Relaxed surfaces of LiGaSi5As6 (P31m)

Miller indices refer to the conventional cell with roughly a = 6.5 Å, c = 8.0 Å. A slab's termination, or an adsorbate's site, needn't be the most stable one. Unless it was free, the lattice is the bulk crystal's, which may come from another functional.

A (0001) slab (12 As, 2 Ga, 2 Li and 10 Si atoms), relaxed in r2SCAN with the first 10 atoms held:
26
Lattice="6.4333 0 0 -3.2167 5.5714 0 0 0 28.6686" pbc="T T F"
Si 0 0 12.221
Si 3.217 1.857 12.219
Si 0 3.714 12.219
As 4.284 0 13.297
As 1.075 1.861 13.297
As -2.142 3.71 13.297
Li 0 0 15.372
As 2.214 0 17.169
As -1.107 1.917 17.169
As 2.11 3.654 17.169
Li 0 0 7.352
As 2.216 0 8.795
As -1.108 1.919 8.795
As 2.109 3.653 8.795
Si 3.217 1.857 9.843
Si 0 3.714 9.843
Ga 0 0 9.924
Si 3.217 1.857 18.185
Si 0 3.714 18.185
Ga 0 0 18.29
Si 3.217 1.857 20.537
Si 0 3.714 20.537
Si 0 0 20.632
As 4.255 0 21.626
As 1.089 1.887 21.626
As -2.127 3.685 21.626

A (0001) slab (24 As, 4 Ga, 4 Li and 20 Si atoms), relaxed in r2SCAN with the first 26 atoms held:
52
Lattice="6.4333 0 0 0 11.1428 0 0 0 30.7442" pbc="T T F"
Si 0 0 12.221
Si 3.217 1.857 12.219
Si 0 3.714 12.219
Si 3.217 5.571 12.221
Si 0 7.429 12.219
Si 3.217 9.286 12.219
As 4.284 0 13.297
As 1.075 1.861 13.297
As 4.291 3.71 13.297
As 1.067 5.571 13.297
As 4.291 7.433 13.297
As 1.075 9.281 13.297
Li 0 0 15.372
Li 3.217 5.571 15.372
As 2.214 0 17.169
As 5.326 1.917 17.169
As 2.11 3.654 17.169
As 5.431 5.571 17.169
As 2.11 7.489 17.169
As 5.326 9.225 17.169
Ga 0 0 18.243
Si 3.217 1.857 18.196
Si 0 3.714 18.196
Ga 3.217 5.571 18.243
Si 0 7.429 18.196
Si 3.217 9.286 18.196
Li 6.415 0 7.335
As 2.11 3.656 8.804
As 5.445 5.571 8.814
As 2.11 7.487 8.804
As 2.209 0 8.85
As 5.322 1.926 8.86
As 5.322 9.216 8.86
Ga 3.232 5.571 9.85
Ga 6.419 0 9.928
Si 3.193 1.877 9.856
Si 0.024 3.734 9.862
Si 0.024 7.408 9.862
Si 3.193 9.266 9.856
Si 3.23 5.571 20.542
Si 6.418 0 20.601
Si 3.191 1.83 20.556
Si 0.024 3.688 20.559
Si 0.024 7.455 20.559
Si 3.191 9.313 20.556
As 4.298 3.697 21.612
As 1.07 5.571 21.617
As 4.298 7.446 21.612
As 4.263 0 21.67
As 1.077 1.863 21.675
As 1.077 9.28 21.675
Li 3.236 5.571 23.203

A (2-1-12) slab (30 As, 5 Ga, 5 Li and 25 Si atoms), relaxed in r2SCAN with the first 26 atoms held:
65
Lattice="10.5346 0 0 0 11.1428 0 0 0 26.3795" pbc="T T F"
Si 0.294 1.857 11.302
Ga 0.332 5.571 11.33
Si 0.294 9.286 11.302
As 4.329 1.861 11.708
As 4.333 5.571 11.702
As 4.329 9.281 11.708
Li 6.629 0 12.124
As 8.728 1.917 12.345
As 8.728 9.225 12.345
As 8.664 5.571 12.428
Si 2.168 1.857 12.746
Si 2.169 5.571 12.747
Si 2.168 9.286 12.746
Si 8.865 3.714 13.849
Si 8.865 7.429 13.849
Ga 8.902 0 13.878
As 2.369 0 14.249
As 2.364 3.71 14.255
As 2.364 7.433 14.255
Li 4.664 5.571 14.672
As 6.763 3.654 14.892
As 6.763 7.489 14.892
As 6.699 0 14.975
Si 0.205 0 15.295
Si 0.203 3.714 15.293
Si 0.203 7.429 15.293
Li 1.513 0 6.198
Si 5.223 1.743 7.282
As 2.734 1.897 7.335
As 2.734 9.246 7.335
Si 5.223 9.399 7.282
As 2.547 5.571 7.43
Si 4.809 5.571 8.014
As 5.93 3.666 8.705
As 5.93 7.477 8.705
As 5.983 0 8.842
Si 2.246 3.632 8.814
Si 2.246 7.511 8.814
Ga 2.232 0 8.883
As 0.099 3.658 9.778
As 0.099 7.485 9.778
As 10.532 0 9.877
Li 7.597 5.571 9.947
Si 4.116 0 10.224
Si 4.087 3.698 10.238
Si 4.087 7.445 10.238
Li 4.259 0 16.076
Si 7.007 1.873 16.386
Ga 7.102 5.571 16.433
Si 7.007 9.27 16.386
As 0.507 1.866 16.777
As 0.545 5.571 16.787
As 0.507 9.277 16.777
Si 8.891 1.863 17.769
Si 8.95 5.571 17.837
Si 8.891 9.279 17.769
As 5.212 1.941 17.961
As 5.212 9.202 17.961
As 5.173 5.571 18.125
Ga 6.393 0 18.83
Si 6.234 3.748 19.109
Si 6.234 7.395 19.109
As 8.776 0 19.273
As 8.663 3.684 19.289
As 8.663 7.459 19.289
